Relaxed structures: Cmcm NbB(010) on Fm-3m ZrN(100)

1 cell of NbB(010) on 1 of ZrN(100), with [100] along [011]; the film is strained by +2.4% and −1.6% in the plane and +0.1% along its normal. The learned potential PET-MAD placed the film on the substrate, for up to three pairs of terminations. DFT then relaxed up to 6 Å on each side of the interface, with the rest of the substrate held and the rest of the film rigid, and the same atoms of each slab alone.

The interface (6 B, 6 N, 6 Nb and 6 Zr atoms), relaxed in r2SCAN+rVV10:
24
Lattice="3.2387 0 0 0 3.2387 0 0 0 38.4" pbc="T T F"
N 0.004 0.001 6.806
Zr 1.621 1.62 7.01
N 1.621 1.619 9.162
Zr 3.238 3.237 9.194
N 0 0 11.471
Zr 1.619 1.619 11.471
Zr 0 0 13.761
N 1.619 1.619 13.761
Zr 1.621 1.62 16.043
N 0.002 0.001 16.083
N 1.622 1.621 18.247
Zr 0.003 0.002 18.432
Nb 1.623 1.622 20.453
B 0.004 0.002 21.176
B 0.004 1.622 22.237
Nb 1.624 0.003 22.983
Nb 0.005 1.622 24.808
B 1.624 0.003 25.556
B 1.624 1.623 26.594
Nb 0.005 0.004 27.338
Nb 1.626 1.621 29.154
B 0.005 0.003 29.898
B 0.005 1.616 30.906
Nb 1.625 3.237 31.629

The strained slab of Cmcm NbB(010) alone (6 B and 6 Nb atoms), relaxed in r2SCAN+rVV10:
12
Lattice="3.2387 0 0 0 3.2387 0 0 0 25.6" pbc="T T F"
Nb 1.635 1.628 7.193
B 0.015 0.009 7.95
B 0.015 1.628 8.915
Nb 1.634 0.009 9.686
Nb 0.015 1.628 11.551
B 1.635 0.009 12.282
B 1.635 1.629 13.32
Nb 0.015 0.01 14.064
Nb 1.636 1.627 15.88
B 0.015 0.009 16.625
B 0.015 1.622 17.632
Nb 1.635 0.004 18.355
